Relaxed structures: La2O2ClI

In La2O2ClI, a fraction x of the Cl atoms was replaced by Br. Every composition used one cell of 12 atoms with 2 of these sites, and the atoms and the lattice relaxed.

La2O2ClI (P4mm), relaxed in HSE06 (our DFT code):
{"group": "P4mm", "cell": {"a": 4.099, "c": 8.5}, "sites": [["Cl", "1a", 0, 0, 0.8456], ["I", "1b", 0.5, 0.5, 0.5159], ["La", "1a", 0, 0, 0.2861], ["La", "1b", 0.5, 0.5, 0.0031], ["O", "2c", 0, 0.5, 0.1479]]}

La2O2ClI (P4mm), relaxed in r2SCAN (our DFT code):
{"group": "P4mm", "cell": {"a": 4.128, "c": 8.189}, "sites": [["Cl", "1b", 0.5, 0.5, 0.8393], ["I", "1a", 0, 0, 0.527], ["La", "1a", 0, 0, 0.9956], ["La", "1b", 0.5, 0.5, 0.2895], ["O", "2c", 0, 0.5, 0.1476]]}

La2O2ClI (P4mm), relaxed in AM05 (VASP):
{"group": "P4mm", "cell": {"a": 4.075, "c": 8.311}, "sites": [["Cl", "1b", 0.5, 0.5, 0.843], ["I", "1a", 0, 0, 0.5196], ["La", "1a", 0, 0, 0.9995], ["La", "1b", 0.5, 0.5, 0.2888], ["O", "2c", 0, 0.5, 0.1479]]}

La2O2ClI (P4mm), relaxed in N12 (VASP):
{"group": "P4mm", "cell": {"a": 4.076, "c": 8.321}, "sites": [["Cl", "1a", 0, 0, 0.8449], ["I", "1b", 0.5, 0.5, 0.5191], ["La", "1a", 0, 0, 0.2873], ["La", "1b", 0.5, 0.5, 0.0002], ["O", "2c", 0, 0.5, 0.1476]]}

La2O2ClI (P4mm), relaxed in HISS+SOC (our DFT code):
{"group": "P4mm", "cell": {"a": 4.11, "c": 8.2}, "sites": [["Cl", "1a", 0, 0, 0.8398], ["I", "1b", 0.5, 0.5, 0.5264], ["La", "1a", 0, 0, 0.2887], ["La", "1b", 0.5, 0.5, 0.9966], ["O", "2c", 0, 0.5, 0.1475]]}

La2O2ClI (P4mm), relaxed in PBEsol+D3 (SIESTA) (doubtful: it relaxed to a cell whose proportions differ from the given one's by over 8%):
{"group": "P4mm", "cell": {"a": 4.087, "c": 7.729}, "sites": [["Cl", "1b", 0.5, 0.5, 0.827], ["I", "1a", 0, 0, 0.5361], ["La", "1a", 0, 0, 0.9874], ["La", "1b", 0.5, 0.5, 0.2992], ["O", "2c", 0, 0.5, 0.1485]]}

La2O2ClI (P4mm), relaxed in LDA (CP2K) (doubtful: it relaxed to a cell whose proportions differ from the given one's by over 8%):
{"group": "P4mm", "cell": {"a": 4.077, "c": 7.772}, "sites": [["Cl", "1a", 0, 0, 0.8294], ["I", "1b", 0.5, 0.5, 0.5354], ["La", "1a", 0, 0, 0.2968], ["La", "1b", 0.5, 0.5, 0.9888], ["O", "2c", 0, 0.5, 0.1481]]}

La4O4BrClI2 (I4mm), relaxed in PBEsol (our DFT code) (doubtful: it relaxed to a cell whose proportions differ from the given one's by over 8%):
{"group": "I4mm", "cell": {"a": 5.786, "c": 16.285}, "sites": [["Br", "2a", 0, 0, 0.4103], ["Cl", "2a", 0, 0, 0.9208], ["I", "4b", 0, 0.5, 0.2619], ["La", "2a", 0, 0, 0.146], ["La", "2a", 0, 0, 0.6468], ["La", "4b", 0, 0.5, 0.4997], ["O", "8c", 0.2495, 0.2495, 0.5749]]}

La4O4BrClI2 (I4mm), relaxed in r2SCAN (our DFT code) (doubtful: it relaxed to a cell whose proportions differ from the given one's by over 8%):
{"group": "I4mm", "cell": {"a": 5.838, "c": 17.055}, "sites": [["Br", "2a", 0, 0, 0.414], ["Cl", "2a", 0, 0, 0.9248], ["I", "4b", 0, 0.5, 0.2572], ["La", "2a", 0, 0, 0.1436], ["La", "2a", 0, 0, 0.6445], ["La", "4b", 0, 0.5, 0.0029], ["O", "8c", 0.2495, 0.2495, 0.5749]]}

La4O4BrClI2 (I4mm), relaxed in AM05 (VASP) (doubtful: it relaxed to a cell whose proportions differ from the given one's by over 8%):
{"group": "I4mm", "cell": {"a": 5.743, "c": 19.958}, "sites": [["Br", "2a", 0, 0, 0.4339], ["Cl", "2a", 0, 0, 0.9458], ["I", "4b", 0, 0.5, 0.2315], ["La", "2a", 0, 0, 0.1354], ["La", "2a", 0, 0, 0.6362], ["La", "4b", 0, 0.5, 0.0149], ["O", "8c", 0.2493, 0.2493, 0.5756]]}

La4O4BrClI2 (I4mm), relaxed in HISS+SOC (our DFT code):
{"group": "I4mm", "cell": {"a": 5.804, "c": 17.381}, "sites": [["Br", "2a", 0, 0, 0.4156], ["Cl", "2a", 0, 0, 0.9277], ["I", "4b", 0, 0.5, 0.2542], ["La", "2a", 0, 0, 0.1424], ["La", "2a", 0, 0, 0.6433], ["La", "4b", 0, 0.5, 0.0047], ["O", "8c", 0.2494, 0.2494, 0.575]]}

La2O2BrI (P4mm), relaxed in HSE06 (our DFT code):
{"group": "P4mm", "cell": {"a": 4.107, "c": 9.44}, "sites": [["Br", "1b", 0.5, 0.5, 0.8539], ["I", "1a", 0, 0, 0.4836], ["La", "1a", 0, 0, 0.0249], ["La", "1b", 0.5, 0.5, 0.279], ["O", "2c", 0, 0.5, 0.1526]]}

La2O2BrI (P4mm), relaxed in PBEsol (our DFT code) (doubtful: it relaxed to a cell whose proportions differ from the given one's by over 8%):
{"group": "P4mm", "cell": {"a": 4.091, "c": 8.436}, "sites": [["Br", "1a", 0, 0, 0.8293], ["I", "1b", 0.5, 0.5, 0.5135], ["La", "1a", 0, 0, 0.2916], ["La", "1b", 0.5, 0.5, 0.0083], ["O", "2c", 0, 0.5, 0.1519]]}

La2O2BrI (P4mm), relaxed in r2SCAN (our DFT code):
{"group": "P4mm", "cell": {"a": 4.131, "c": 8.843}, "sites": [["Br", "1b", 0.5, 0.5, 0.8377], ["I", "1a", 0, 0, 0.5036], ["La", "1a", 0, 0, 0.0146], ["La", "1b", 0.5, 0.5, 0.2866], ["O", "2c", 0, 0.5, 0.152]]}

La2O2BrI (P4mm), relaxed in AM05 (VASP) (doubtful: it relaxed to a cell whose proportions differ from the given one's by over 8%):
{"group": "P4mm", "cell": {"a": 4.074, "c": 10.459}, "sites": [["Br", "1a", 0, 0, 0.885], ["I", "1b", 0.5, 0.5, 0.4495], ["La", "1a", 0, 0, 0.2677], ["La", "1b", 0.5, 0.5, 0.038], ["O", "2c", 0, 0.5, 0.1532]]}

La2O2BrI (P4mm), relaxed in HISS+SOC (our DFT code):
{"group": "P4mm", "cell": {"a": 4.11, "c": 9.025}, "sites": [["Br", "1a", 0, 0, 0.8432], ["I", "1b", 0.5, 0.5, 0.4969], ["La", "1a", 0, 0, 0.2838], ["La", "1b", 0.5, 0.5, 0.0183], ["O", "2c", 0, 0.5, 0.1522]]}
